Relaxed point defects in ZnGaON (Pca21)

Each is one defect in a periodic cell, named by the atoms that it adds and removes. Nearby atoms may have rearranged, and its site needn't be the most stable one. Unless it was free, the lattice is the bulk crystal's, which may come from another functional.

O in place of one Zn atom (Ga16N16O17Zn15, charge +1, atomic moments summing to 0.8 μB), loosely relaxed in r2SCAN+rVV10:
64
Lattice="-5.5465 -6.3925 5.193 5.5465 -6.3925 5.193 -5.5465 6.3925 5.193" pbc="T T T"
Zn -0.428 -0.85 2.555
N -0.475 -3.942 4.519
N -3.261 -2.459 4.51
O 2.337 -5.568 4.628
O -3.024 -5.545 4.554
O -0.405 -0.875 4.616
O -3.194 0.82 4.646
Zn 0.386 -5.555 5.212
Ga -2.269 -3.982 5.205
Ga 0.493 -2.447 5.201
Zn -2.285 -0.855 5.194
Zn -5.114 0.88 5.215
Ga -2.322 2.441 5.201
Ga -5.08 3.973 5.201
Ga 3.065 -3.981 5.297
Ga -4.909 -2.236 5.318
N -2.259 -3.959 7.116
N 0.518 -2.454 7.111
N -2.287 2.404 7.145
N -5.043 3.938 7.115
O -2.357 -7.26 7.228
O 3.17 -7.25 7.23
O 0.416 -5.564 7.229
N 3.273 -3.973 7.151
N -5.063 -2.445 7.154
O -2.383 -0.866 7.203
O -5.15 0.821 7.224
O -5.134 -5.552 7.454
Zn -3.227 -5.548 7.743
Ga 2.306 -8.862 7.784
Ga -3.263 -8.841 7.79
Zn -0.46 -7.244 7.783
Zn 2.324 -5.571 7.825
Ga -6.028 -3.983 7.836
Ga -0.478 -3.952 7.799
Ga -3.238 -2.475 7.819
Zn -0.442 -0.871 7.779
Zn -6.021 -0.848 7.847
Zn -3.241 0.81 7.793
Ga -6.037 2.441 7.799
N -0.467 -10.617 9.701
N -3.232 -8.842 9.711
N -0.5 -3.954 9.712
N -3.296 -2.454 9.725
N -8.835 -2.444 9.729
O -0.53 -0.932 9.735
O -0.406 -7.259 9.819
O -3.15 -5.565 9.806
N -6.072 -3.945 9.762
O -5.967 -0.859 9.844
O 0.124 -11.598 10.148
Zn -5.075 -5.565 10.285
Zn -2.338 -7.237 10.415
Ga -2.287 -3.962 10.39
Ga -5.075 -2.441 10.397
Zn -2.345 -0.872 10.412
Zn -7.933 -0.833 10.399
N -2.272 -3.966 12.3
N -5.044 -2.446 12.34
O -2.359 -7.257 12.413
O -5.115 -5.594 12.352
Ga -6.006 -4.007 12.749
Ga -3.261 -8.83 13.017
Zn -3.209 -5.552 13.01

O in place of one Zn atom (Ga16N16O17Zn15, charge -1, atomic moments summing to 0.8 μB), loosely relaxed in r2SCAN+rVV10:
64
Lattice="-5.5465 -6.3925 5.193 5.5465 -6.3925 5.193 -5.5465 6.3925 5.193" pbc="T T T"
Zn -0.442 -0.895 2.561
N -0.473 -3.937 4.517
N -3.276 -2.459 4.501
O 2.332 -5.556 4.623
O -0.46 -0.887 4.647
O -3.188 0.828 4.641
Zn 0.404 -5.543 5.201
Ga -2.291 -3.998 5.166
Ga 3.128 -3.937 5.222
Ga -5 -2.359 5.231
Ga 0.469 -2.431 5.208
Zn -2.331 -0.872 5.212
Zn -5.108 0.866 5.205
Ga -2.292 2.448 5.208
Ga -5.084 3.99 5.168
O -5.418 -4.702 5.33
N -2.256 -3.958 7.091
N 3.271 -3.979 7.109
N -5.047 -2.445 7.114
N 0.521 -2.445 7.115
N -2.268 2.415 7.14
N -5.038 3.921 7.091
O -2.336 -7.266 7.208
O 3.175 -7.244 7.214
O 0.418 -5.559 7.226
O -2.371 -0.86 7.219
O -5.141 0.814 7.221
Zn -3.174 -5.554 7.749
Ga -6.007 -4.013 7.744
Ga 2.307 -8.858 7.778
Ga -3.263 -8.843 7.78
Zn -0.432 -7.261 7.766
O -5.08 -5.622 7.781
Zn 2.339 -5.559 7.814
Ga -0.476 -3.94 7.791
Ga -3.248 -2.47 7.801
Zn -5.997 -0.875 7.838
Zn -0.408 -0.839 7.824
Zn -3.22 0.825 7.797
Ga -6.027 2.434 7.799
N -0.606 -10.334 9.675
N -3.292 -8.803 9.696
N -0.485 -3.967 9.7
N -6.086 -3.902 9.706
N -8.829 -2.458 9.719
N -3.276 -2.451 9.71
O -8.482 0.812 9.686
O -0.404 -7.245 9.798
O -3.105 -5.554 9.83
O -5.93 -0.855 9.835
O -0.469 -0.901 9.768
Zn -5.088 -5.55 10.156
Zn -2.331 -7.246 10.403
Ga -2.265 -3.944 10.385
Ga -5.058 -2.461 10.383
Zn -7.909 -0.853 10.367
Zn -2.297 -0.853 10.368
O -5.115 -5.575 12.307
N -2.256 -3.958 12.293
N -5.03 -2.454 12.309
O -2.341 -7.276 12.399
Ga -5.983 -4.01 12.883
Ga -3.247 -8.857 13.005
Zn -3.221 -5.559 12.972

O in place of one Ga atom (Ga15N16O17Zn16, charge +1), loosely relaxed in r2SCAN+rVV10:
64
Lattice="-5.5465 -6.3925 5.193 5.5465 -6.3925 5.193 -5.5465 6.3925 5.193" pbc="T T T"
Zn -0.451 -0.87 2.614
N -0.532 -3.931 4.517
O -3.175 -5.578 4.607
O 2.403 -5.51 4.633
O -0.491 -0.87 4.639
O -3.185 0.843 4.615
N -3.514 -2.534 4.683
O -4.722 -2.501 5.121
Zn -5.069 -5.567 5.234
Zn 0.456 -5.54 5.156
Ga 3.293 -3.877 5.204
Ga 0.485 -2.443 5.211
Zn -5.118 0.889 5.202
Ga -2.283 2.459 5.19
Ga -5.061 3.963 5.209
Ga -2.249 -4.085 5.271
Zn -2.359 -0.792 5.257
N -2.259 -3.99 7.149
N 3.285 -3.947 7.107
N -4.968 -2.482 7.084
N 0.504 -2.428 7.122
N -2.263 2.438 7.114
N -5.051 3.957 7.122
O -2.369 -7.236 7.178
O -5.128 -5.583 7.236
O 0.42 -5.533 7.17
O -2.361 -0.847 7.224
O -5.129 0.867 7.23
O 3.15 -7.258 7.293
Ga 2.22 -8.846 7.723
Ga -6.022 -3.976 7.746
Zn -5.96 -0.87 7.654
Ga -3.256 -8.828 7.782
Zn -0.454 -7.211 7.848
Zn -3.209 -5.58 7.843
Zn 2.316 -5.515 7.782
Ga -0.454 -3.95 7.813
Ga -3.2 -2.463 7.811
Zn -0.424 -0.842 7.815
Zn -3.213 0.868 7.808
Ga -6.041 2.459 7.793
N -0.449 -10.43 9.705
N -3.287 -8.813 9.699
O -0.531 -7.005 9.748
N -6.046 -3.93 9.673
N -0.517 -3.909 9.723
N -8.827 -2.441 9.709
N -3.279 -2.414 9.721
O -5.934 -0.837 9.713
O -3.237 -5.525 9.845
O -0.422 -0.828 9.833
Zn -2.318 -7.238 10.373
Zn -5.149 -5.538 10.378
Ga -2.303 -3.943 10.394
Ga -5.079 -2.423 10.365
Zn -7.836 -0.883 10.367
Zn -2.335 -0.829 10.408
N -2.302 -3.939 12.341
N -5.091 -2.4 12.292
O -2.354 -7.242 12.405
O -5.146 -5.539 12.398
Ga -3.25 -8.834 12.989
Zn -3.224 -5.567 12.959
Ga -6.022 -3.924 12.982

O in place of one Ga atom (Ga15N16O17Zn16, charge -1), loosely relaxed in r2SCAN+rVV10:
64
Lattice="-5.5465 -6.3925 5.193 5.5465 -6.3925 5.193 -5.5465 6.3925 5.193" pbc="T T T"
Zn -0.47 -0.846 2.6
N -0.532 -3.929 4.53
O -3.167 -5.55 4.617
O -0.482 -0.843 4.626
O -3.175 0.876 4.58
O 2.228 -5.578 4.667
N -3.344 -2.448 4.776
Ga -2.28 2.483 5.127
Zn 0.347 -5.569 5.186
Zn -5.085 -5.511 5.198
Ga 3.235 -3.952 5.151
Ga 0.465 -2.428 5.208
Zn -5.099 0.885 5.191
Ga -5.053 3.954 5.214
Ga -2.278 -3.993 5.266
Zn -2.388 -0.785 5.272
O -4.651 -2.771 5.463
N -4.83 -2.444 6.929
N -2.306 2.455 7.023
N 3.303 -3.923 7.079
N 0.5 -2.417 7.123
N -5.057 3.972 7.128
O -2.362 -7.236 7.174
O -5.106 -5.563 7.224
O 0.416 -5.545 7.204
N -2.229 -3.989 7.165
O -5.118 0.893 7.228
O 3.134 -7.268 7.299
O -2.319 -0.804 7.273
Zn -5.919 -0.868 7.566
Ga -5.974 -3.923 7.678
Ga -3.256 -8.833 7.768
Zn -3.181 -5.567 7.839
Zn 2.337 -5.511 7.751
Ga -0.445 -3.95 7.833
Ga -3.13 -2.445 7.834
Ga -6.045 2.471 7.81
Ga 2.174 -8.835 7.921
Zn -0.44 -7.26 7.907
Zn -0.392 -0.793 7.853
Zn -3.183 0.9 7.857
N -0.744 -10.764 9.533
N -6.032 -3.895 9.612
N -3.312 -8.817 9.689
N -0.516 -3.91 9.744
N -8.834 -2.414 9.676
N -3.27 -2.409 9.728
O -5.959 -0.875 9.674
O -0.532 -7.004 9.784
O -3.219 -5.505 9.843
O -0.416 -0.879 9.857
Zn -5.145 -5.513 10.32
Zn -2.317 -7.252 10.35
Ga -2.3 -3.919 10.437
Ga -5.061 -2.42 10.389
Zn -7.848 -0.859 10.352
Zn -2.33 -0.804 10.414
O -5.103 -5.549 12.309
N -5.094 -2.437 12.312
O -2.336 -7.226 12.397
N -2.312 -3.898 12.377
Ga -3.244 -8.817 12.959
Zn -3.22 -5.542 12.965
Ga -6.076 -3.978 12.968

O in place of one Ga atom (Ga15N16O17Zn16, charge -3), loosely relaxed in r2SCAN+rVV10:
64
Lattice="-5.5465 -6.3925 5.193 5.5465 -6.3925 5.193 -5.5465 6.3925 5.193" pbc="T T T"
Zn -0.46 -0.85 2.59
N -0.442 -3.988 4.499
N -3.03 -2.446 4.502
O -3.172 -5.576 4.609
O 2.348 -5.575 4.637
O -0.337 -0.867 4.602
O -3.208 0.826 4.599
Zn 0.469 -5.56 5.224
Zn -5.089 -5.425 5.194
Ga -2.22 -4.019 5.179
Ga 3.326 -3.941 5.159
Ga 0.485 -2.477 5.215
Zn -2.255 -0.779 5.205
Zn -5.125 0.748 5.166
Ga -2.326 2.421 5.218
Ga -5.051 3.937 5.201
O -4.012 -2.17 5.584
N -2.267 -3.987 7.082
N 3.238 -3.98 7.086
N 0.476 -2.449 7.13
N -2.329 2.441 7.114
N -5.059 3.959 7.114
O -2.434 -7.247 7.208
O 3.171 -7.241 7.223
O -5.142 -5.553 7.218
O 0.401 -5.539 7.218
O -2.283 -0.784 7.221
O -5.143 0.861 7.202
Ga -3.348 -2.413 7.537
Zn -6.076 -0.779 7.745
Ga -3.282 -8.846 7.815
Ga 2.19 -8.843 7.788
Zn -0.434 -7.328 7.76
Zn 2.301 -5.556 7.777
Zn -3.215 -5.532 7.823
Ga -6.096 -3.993 7.835
Ga -0.512 -3.962 7.828
Zn -3.214 0.841 7.826
Ga -6.036 2.455 7.786
N -5.178 -2.403 7.904
Zn -0.424 -0.846 7.866
N -0.554 -10.445 9.612
O -0.614 -7.014 9.618
N -3.143 -2.433 9.641
N -3.298 -8.852 9.722
N -0.466 -3.957 9.735
N -8.821 -2.456 9.689
O -3.207 -5.517 9.827
N -6.129 -4.112 9.772
O -6.035 -0.757 9.888
O -0.348 -0.835 9.866
Ga -5.051 -2.459 10.035
Zn -2.318 -7.271 10.338
Zn -5.082 -5.569 10.438
Ga -2.271 -3.919 10.385
Zn -7.898 -0.882 10.409
Zn -2.303 -0.867 10.374
N -5.062 -2.466 12.131
N -2.278 -3.943 12.32
O -2.439 -7.226 12.379
O -5.123 -5.573 12.418
Ga -3.266 -8.859 12.967
Zn -3.233 -5.518 12.984
Ga -6.043 -3.924 12.965

O in place of one Ga atom (Ga15N16O17Zn16, charge +2, atomic moments summing to 0.7 μB), loosely relaxed in r2SCAN+rVV10:
64
Lattice="-5.5465 -6.3925 5.193 5.5465 -6.3925 5.193 -5.5465 6.3925 5.193" pbc="T T T"
Zn -0.44 -0.862 2.598
N -0.5 -3.941 4.509
O -3.188 -5.544 4.62
O 2.345 -5.54 4.628
N -3.336 -2.41 4.604
O -0.447 -0.867 4.615
O -3.202 0.844 4.61
O -4.494 -2.433 5.061
Zn 0.439 -5.554 5.175
Ga 3.226 -3.922 5.213
Ga 0.49 -2.443 5.21
Zn -5.09 0.854 5.226
Ga -2.303 2.468 5.18
Ga -5.054 3.945 5.208
Zn -5.073 -5.582 5.252
Ga -2.195 -4.098 5.275
Zn -2.259 -0.708 5.285
N -2.272 -3.963 7.145
N 3.269 -3.944 7.11
N 0.493 -2.43 7.119
N -2.293 2.438 7.089
N -5.05 3.96 7.115
O -2.374 -7.232 7.192
O -5.129 -5.562 7.235
O 0.404 -5.544 7.187
O -2.364 -0.84 7.237
O -5.14 0.866 7.218
O 3.171 -7.228 7.255
N -5.02 -2.428 7.314
Ga 2.268 -8.825 7.629
Zn -6.016 -0.822 7.731
Ga -3.261 -8.831 7.783
Zn -0.459 -7.225 7.826
Zn -3.213 -5.563 7.821
Zn 2.306 -5.516 7.778
Ga -6.047 -3.976 7.776
Ga -0.461 -3.952 7.801
Zn -0.42 -0.841 7.816
Zn -3.225 0.873 7.812
Ga -6.029 2.464 7.79
Ga -3.205 -2.447 7.85
N -0.625 -10.645 9.612
N -3.283 -8.818 9.702
O -0.572 -6.957 9.724
N -6.06 -3.952 9.699
N -0.512 -3.955 9.719
N -8.833 -2.431 9.698
O -3.225 -5.54 9.826
N -3.256 -2.43 9.765
O -0.413 -0.867 9.822
O -5.962 -0.84 9.781
Zn -2.345 -7.244 10.377
Zn -5.124 -5.542 10.362
Ga -2.295 -3.974 10.404
Ga -5.086 -2.437 10.366
Zn -7.866 -0.879 10.382
Zn -2.318 -0.813 10.382
N -2.287 -3.959 12.339
N -5.085 -2.415 12.315
O -2.377 -7.224 12.401
O -5.145 -5.553 12.365
Ga -6.049 -3.956 12.933
Ga -3.262 -8.826 12.983
Zn -3.246 -5.554 12.973

O in place of one Ga atom (Ga15N16O17Zn16, charge -2, atomic moments summing to 0.8 μB), loosely relaxed in r2SCAN+rVV10:
64
Lattice="-5.5465 -6.3925 5.193 5.5465 -6.3925 5.193 -5.5465 6.3925 5.193" pbc="T T T"
Zn -0.442 -0.847 2.588
N -3.111 -2.511 4.439
N -0.448 -3.986 4.507
O -3.171 -5.573 4.62
O 2.367 -5.557 4.63
O -0.398 -0.889 4.611
O -3.208 0.806 4.61
Zn 0.481 -5.565 5.22
Zn -5.093 -5.438 5.196
Ga -2.203 -4.05 5.205
Ga 3.338 -3.92 5.165
Ga 0.494 -2.481 5.218
Zn -2.265 -0.786 5.212
Zn -5.133 0.789 5.169
Ga -2.324 2.419 5.224
Ga -5.053 3.951 5.202
O -4.103 -2.186 5.301
N -2.273 -3.968 7.1
N 3.25 -3.967 7.089
N 0.481 -2.444 7.128
N -2.314 2.432 7.124
N -5.058 3.957 7.116
O -2.422 -7.248 7.205
O 3.185 -7.221 7.231
O -5.134 -5.557 7.219
O 0.404 -5.538 7.215
O -2.342 -0.842 7.197
O -5.135 0.859 7.203
Ga 2.214 -8.83 7.67
Zn -6.056 -0.795 7.734
Ga -3.275 -8.845 7.809
Zn -0.434 -7.32 7.791
Zn -3.213 -5.547 7.823
Zn 2.303 -5.533 7.78
Ga -6.078 -3.987 7.823
Ga -0.493 -3.961 7.825
Ga -3.28 -2.45 7.755
N -5.12 -2.411 7.846
Zn -0.436 -0.849 7.841
Zn -3.217 0.839 7.823
Ga -6.025 2.448 7.791
O -0.632 -6.975 9.639
N -0.51 -10.392 9.651
N -3.296 -8.843 9.718
N -0.473 -3.937 9.729
N -8.823 -2.461 9.698
N -3.15 -2.429 9.733
O -3.231 -5.514 9.828
N -6.129 -4.1 9.759
O -0.356 -0.825 9.842
O -6.026 -0.762 9.868
Ga -5.075 -2.458 10.063
Zn -2.332 -7.261 10.353
Zn -5.106 -5.572 10.436
Ga -2.262 -3.952 10.401
Zn -7.89 -0.888 10.408
Zn -2.286 -0.831 10.386
N -5.077 -2.455 12.14
N -2.272 -3.965 12.33
O -2.425 -7.227 12.393
O -5.14 -5.57 12.423
Ga -3.262 -8.854 12.976
Zn -3.244 -5.534 12.994
Ga -6.037 -3.915 12.987

N in place of one Zn atom (Ga16N17O16Zn15, charge +1), loosely relaxed in r2SCAN+rVV10:
64
Lattice="-5.5465 -6.3925 5.193 5.5465 -6.3925 5.193 -5.5465 6.3925 5.193" pbc="T T T"
Zn -0.422 -0.839 2.538
O -2.981 -5.528 4.522
N -0.457 -3.926 4.507
N -3.241 -2.436 4.505
O 2.341 -5.567 4.627
O -0.394 -0.853 4.605
O -3.194 0.827 4.641
N -5.315 -5.211 5.074
Zn 0.37 -5.548 5.207
Ga -2.251 -3.968 5.189
Ga 0.479 -2.421 5.192
Zn -2.259 -0.835 5.189
Zn -5.115 0.885 5.212
Ga -2.348 2.457 5.185
Ga -5.098 3.975 5.178
Ga 2.953 -3.975 5.329
Ga -4.852 -2.157 5.344
N -2.253 -3.951 7.101
N 0.522 -2.446 7.094
N -2.297 2.407 7.137
N -5.036 3.952 7.099
O -2.36 -7.249 7.225
O 3.174 -7.237 7.226
O 0.42 -5.558 7.22
N 3.278 -3.961 7.154
N -5.053 -2.424 7.161
O -2.378 -0.859 7.196
O -5.143 0.83 7.221
O -5.139 -5.523 7.515
Zn -3.221 -5.532 7.74
Ga -3.263 -8.832 7.779
Ga 2.319 -8.85 7.779
Zn -0.465 -7.232 7.777
Zn 2.324 -5.569 7.828
Ga -0.473 -3.942 7.793
Ga -3.222 -2.469 7.823
Zn -0.44 -0.874 7.799
Zn -6.023 -0.827 7.849
Zn -3.237 0.806 7.788
Ga -6.024 2.459 7.789
Ga -6.028 -3.947 7.857
N -3.232 -8.828 9.7
N -0.496 -3.972 9.7
N -8.843 -2.428 9.721
N -3.29 -2.45 9.72
O -0.519 -0.952 9.732
N -0.352 -10.72 9.84
O -0.403 -7.26 9.811
O -3.136 -5.558 9.805
N -6.083 -3.922 9.789
O -5.968 -0.848 9.842
Zn -5.056 -5.553 10.246
Zn -2.332 -7.23 10.412
Ga -2.272 -3.948 10.382
Ga -5.057 -2.411 10.38
Zn -2.319 -0.877 10.401
Zn -7.946 -0.819 10.392
O -5.115 -5.586 12.344
N -2.258 -3.948 12.291
N -5.036 -2.427 12.336
O -2.356 -7.25 12.403
Ga -6.008 -3.995 12.566
Ga -3.269 -8.81 13.014
Zn -3.195 -5.535 12.986

N in place of one Zn atom (Ga16N17O16Zn15, charge -1), loosely relaxed in r2SCAN+rVV10:
64
Lattice="-5.5465 -6.3925 5.193 5.5465 -6.3925 5.193 -5.5465 6.3925 5.193" pbc="T T T"
Zn -0.42 -0.868 2.534
N -0.46 -3.963 4.524
N -3.104 -2.367 4.481
O -3.062 -5.525 4.554
O -0.348 -0.872 4.61
O -3.183 0.82 4.65
Zn 0.321 -5.594 5.247
Ga 2.984 -4.118 5.229
Ga -2.27 -3.971 5.177
Ga 0.496 -2.451 5.2
Zn -2.192 -0.799 5.229
Zn -5.11 0.848 5.199
Ga -2.28 2.457 5.155
Ga -5.091 3.971 5.178
Ga -4.741 -2.248 5.343
N -5.532 -4.046 5.364
N 3.22 -4.003 7.101
N -2.254 -3.945 7.103
N 0.513 -2.45 7.108
N -2.284 2.398 7.08
N -5.04 3.918 7.101
O -2.339 -7.28 7.227
O 3.187 -7.238 7.197
N -4.989 -2.309 7.21
O -2.322 -0.85 7.232
O -5.155 0.829 7.208
O 0.4 -5.581 7.259
O -5.067 -5.601 7.602
Ga -5.986 -3.979 7.583
Zn -3.17 -5.553 7.748
Ga -3.255 -8.871 7.768
Ga 2.326 -8.849 7.768
Zn -0.439 -7.295 7.795
Zn 2.33 -5.585 7.842
Ga -0.475 -3.944 7.798
Zn -0.373 -0.833 7.837
Zn -3.237 0.817 7.766
Ga -6.026 2.435 7.804
Ga -3.201 -2.449 7.86
Zn -6.032 -0.82 7.885
N -0.79 -10.641 9.618
N -6.076 -3.922 9.622
N -3.252 -8.888 9.691
N -0.489 -3.982 9.706
N -8.845 -2.451 9.704
O -0.348 -7.314 9.823
O -3.082 -5.612 9.823
N -3.269 -2.488 9.755
O -0.458 -0.906 9.778
O -3.355 0.698 9.781
O -6.019 -0.885 9.879
Zn -5.053 -5.517 10.154
Zn -2.291 -7.322 10.405
Ga -2.266 -3.99 10.405
Ga -5.078 -2.48 10.366
Zn -2.287 -0.884 10.371
Zn -7.995 -0.822 10.386
O -5.118 -5.566 12.29
N -2.258 -3.978 12.311
N -5.024 -2.473 12.316
O -2.36 -7.268 12.405
Ga -6.02 -4.008 12.858
Ga -3.256 -8.864 12.993
Zn -3.242 -5.555 13.004

N in place of one Zn atom (Ga16N17O16Zn15, charge -3), loosely relaxed in r2SCAN+rVV10:
64
Lattice="-5.5465 -6.3925 5.193 5.5465 -6.3925 5.193 -5.5465 6.3925 5.193" pbc="T T T"
Zn -0.461 -0.9 2.578
N -0.513 -3.928 4.545
N -3.254 -2.417 4.477
O 2.278 -5.58 4.608
O -3.195 0.84 4.633
O -0.478 -0.895 4.676
Zn 0.368 -5.533 5.219
Ga -2.393 -4.007 5.162
Ga 3.158 -3.962 5.173
Ga 0.451 -2.436 5.219
Zn -2.352 -0.861 5.22
Zn -5.118 0.826 5.215
Ga -2.257 2.453 5.168
Ga -5.088 3.967 5.167
Ga -4.983 -2.555 5.287
N -5.254 -4.502 5.555
N 3.239 -3.977 7.077
N -2.276 -3.942 7.098
N 0.514 -2.449 7.125
N -2.276 2.424 7.098
N -5.053 3.925 7.092
O -2.323 -7.279 7.216
O 3.167 -7.233 7.204
O 0.396 -5.573 7.245
N -5.031 -2.277 7.2
O -2.341 -0.832 7.228
O -5.157 0.866 7.236
Ga -5.909 -4.074 7.435
Ga -3.272 -8.854 7.774
Ga 2.28 -8.851 7.773
Zn -0.409 -7.314 7.824
Zn -3.14 -5.56 7.767
Zn 2.337 -5.54 7.809
Ga -0.49 -3.942 7.79
Ga -3.261 -2.428 7.817
Zn -0.389 -0.821 7.818
Zn -3.227 0.843 7.785
Ga -6.052 2.455 7.831
O -5.018 -5.697 7.946
Zn -6.041 -0.808 7.887
N -6.095 -3.887 9.597
O -8.352 0.77 9.589
N -0.655 -10.292 9.663
N -3.329 -8.815 9.685
N -0.48 -3.988 9.7
N -8.839 -2.459 9.708
N -3.262 -2.455 9.727
O -0.488 -0.956 9.748
O -0.36 -7.269 9.824
O -3.065 -5.572 9.863
O -5.941 -0.853 9.888
Zn -5.099 -5.521 10.086
Ga -5.074 -2.492 10.349
Zn -2.277 -7.299 10.367
Ga -2.258 -3.945 10.39
Zn -7.913 -0.874 10.384
Zn -2.301 -0.838 10.363
O -5.126 -5.564 12.279
N -2.261 -3.941 12.292
N -5.041 -2.487 12.278
O -2.362 -7.277 12.371
Zn -3.247 -5.556 12.914
Ga -3.236 -8.866 12.989
Ga -6.011 -4.02 12.971

N in place of one Zn atom (Ga16N17O16Zn15, charge -2, atomic moments summing to 0.7 μB), loosely relaxed in r2SCAN+rVV10:
64
Lattice="-5.5465 -6.3925 5.193 5.5465 -6.3925 5.193 -5.5465 6.3925 5.193" pbc="T T T"
Zn -0.431 -0.882 2.539
O -3.009 -5.542 4.525
N -0.48 -3.949 4.537
N -3.131 -2.355 4.49
O -0.373 -0.879 4.616
O -3.183 0.822 4.637
Ga -2.264 2.455 5.141
Ga 3.05 -4.093 5.182
Ga -2.305 -3.96 5.176
Ga 0.489 -2.445 5.209
Zn -2.217 -0.804 5.244
Zn -5.102 0.834 5.211
Ga -5.085 3.95 5.183
Zn 0.313 -5.577 5.253
Ga -4.808 -2.294 5.344
N -5.526 -4.024 5.378
N 3.215 -3.996 7.078
N -2.257 -3.937 7.107
N 0.51 -2.442 7.118
N -2.289 2.4 7.061
N -5.038 3.912 7.104
O -2.339 -7.279 7.228
O 3.181 -7.238 7.195
N -4.956 -2.275 7.241
O -2.298 -0.833 7.248
O -5.16 0.834 7.221
O 0.393 -5.583 7.266
Ga -5.954 -3.987 7.469
O -5.059 -5.627 7.685
Ga -3.252 -8.876 7.772
Ga 2.314 -8.849 7.779
Zn -0.434 -7.311 7.799
Zn 2.337 -5.57 7.824
Zn -3.164 -5.549 7.75
Ga -0.477 -3.942 7.802
Zn -3.233 0.825 7.776
Ga -6.028 2.438 7.82
Ga -3.192 -2.427 7.872
Zn -6.026 -0.824 7.91
Zn -0.351 -0.801 7.856
N -0.811 -10.755 9.57
N -6.079 -3.901 9.587
N -3.275 -8.869 9.691
N -0.483 -3.997 9.71
N -8.844 -2.455 9.7
O -0.364 -7.293 9.822
O -3.074 -5.596 9.827
N -3.255 -2.474 9.773
O -0.451 -0.942 9.788
O -3.381 0.718 9.784
O -6.013 -0.882 9.907
Zn -5.072 -5.509 10.103
Zn -2.298 -7.314 10.399
Ga -2.258 -3.978 10.412
Ga -5.076 -2.492 10.37
Zn -7.988 -0.834 10.389
Zn -2.282 -0.843 10.359
O -5.099 -5.572 12.236
N -2.254 -3.969 12.317
N -5.035 -2.499 12.324
O -2.351 -7.271 12.404
Ga -6.03 -4.046 12.912
Ga -3.25 -8.87 12.986
Zn -3.246 -5.555 12.983

N in place of one Ga atom (Ga15N17O16Zn16, charge +2), loosely relaxed in r2SCAN+rVV10:
64
Lattice="-5.5465 -6.3925 5.193 5.5465 -6.3925 5.193 -5.5465 6.3925 5.193" pbc="T T T"
Zn -0.478 -0.89 2.653
N -0.527 -3.926 4.505
O -3.183 -5.581 4.594
O 2.476 -5.481 4.646
O -3.189 0.848 4.634
N -3.655 -2.592 4.707
O -0.537 -0.867 4.671
Zn 0.479 -5.537 5.142
Zn -5.028 -5.665 5.245
Ga 0.474 -2.428 5.212
Zn -2.479 -0.869 5.224
Zn -5.139 0.894 5.167
Ga -2.28 2.448 5.219
Ga -5.076 3.964 5.21
Ga -2.243 -4.09 5.253
Ga 3.27 -3.844 5.26
N -4.809 -2.935 5.333
N -4.941 -2.666 6.653
N -2.277 -4.005 7.129
N 3.261 -3.954 7.133
N 0.489 -2.415 7.123
N -5.05 3.963 7.124
O -2.361 -7.228 7.17
O -5.145 -5.593 7.217
O 0.41 -5.521 7.156
O -2.402 -0.848 7.205
O -5.104 0.859 7.22
N -2.219 2.451 7.172
O 3.129 -7.284 7.327
Zn -5.983 -0.834 7.581
Ga 2.186 -8.872 7.8
Ga -3.253 -8.813 7.777
Zn 2.292 -5.539 7.803
Ga -6.068 -4.035 7.765
Ga -0.468 -3.942 7.807
Ga -3.196 -2.468 7.751
Zn -0.466 -0.838 7.791
Zn -3.197 0.876 7.814
Ga -6.046 2.459 7.775
Zn -0.451 -7.189 7.888
Zn -3.211 -5.591 7.853
O -5.913 -0.837 9.635
N -3.275 -8.81 9.698
N -6.045 -3.926 9.663
N -0.542 -3.896 9.717
N -8.829 -2.445 9.734
N -3.313 -2.412 9.651
O -0.488 -7.08 9.805
O -0.457 -0.808 9.824
N -0.187 -10.106 9.896
O -3.272 -5.521 9.852
Zn -2.311 -7.213 10.341
Zn -5.181 -5.546 10.416
Ga -2.331 -3.932 10.386
Ga -5.084 -2.411 10.352
Zn -7.808 -0.885 10.354
Zn -2.37 -0.854 10.434
N -2.314 -3.935 12.332
N -5.085 -2.357 12.27
O -2.349 -7.276 12.396
O -5.158 -5.505 12.479
Zn -3.203 -5.58 12.94
Ga -3.278 -8.839 13.015
Ga -5.971 -3.859 12.991

N in place of one Ga atom (Ga15N17O16Zn16, charge -2), loosely relaxed in r2SCAN+rVV10:
64
Lattice="-5.5465 -6.3925 5.193 5.5465 -6.3925 5.193 -5.5465 6.3925 5.193" pbc="T T T"
Zn -0.457 -0.883 2.649
N -0.429 -3.999 4.488
N -3.092 -2.47 4.463
O -3.149 -5.573 4.582
O 2.401 -5.6 4.588
O -0.396 -0.831 4.659
O -3.182 0.864 4.672
Zn 0.48 -5.578 5.143
Ga -2.246 -3.954 5.149
Ga 0.494 -2.445 5.193
Zn -2.391 -0.889 5.186
Zn -5.12 0.945 5.166
Ga -5.056 4.034 5.214
Zn -5.013 -5.431 5.282
Ga 3.227 -3.994 5.271
Ga -2.279 2.458 5.267
N -5.811 -2.496 5.529
N -5.227 -2.603 6.881
O -2.382 -7.289 7.148
O 3.201 -7.247 7.145
O 0.453 -5.506 7.122
N -2.26 -4.036 7.076
N 0.492 -2.415 7.113
N -5.034 3.944 7.128
N 3.207 -4.028 7.179
O -2.38 -0.874 7.212
O -5.123 0.796 7.192
N -2.204 2.441 7.199
O -5.115 -5.602 7.287
Ga -3.341 -2.528 7.581
Zn -5.962 -0.939 7.738
Ga 2.334 -8.861 7.829
Ga -3.248 -8.848 7.824
Zn -0.39 -7.242 7.771
Zn 2.296 -5.622 7.833
Ga -6.091 -4.043 7.829
Ga -0.485 -3.954 7.788
Zn -0.454 -0.84 7.814
Zn -3.193 0.839 7.77
Ga -6.03 2.425 7.769
Zn -3.135 -5.621 7.909
O -0.812 -6.489 9.412
N -3.325 -2.463 9.563
N -3.264 -8.873 9.733
N -6.074 -3.975 9.739
N -0.505 -3.79 9.693
N -8.814 -2.446 9.736
O -5.932 -0.882 9.756
O -0.379 -0.73 9.841
O -3.288 -5.528 9.87
N -0.457 -10.194 9.989
Ga -2.308 -3.98 10.312
Zn -2.327 -0.929 10.316
Zn -1.96 -7.557 10.448
Ga -5.048 -2.484 10.375
Zn -7.851 -0.852 10.358
Zn -5.12 -5.54 10.478
N -2.255 -3.974 12.237
N -5.003 -2.412 12.292
O -2.358 -7.275 12.455
O -5.164 -5.492 12.534
Zn -3.194 -5.552 12.937
Ga -3.273 -8.868 13.012
Ga -5.958 -3.831 13.169
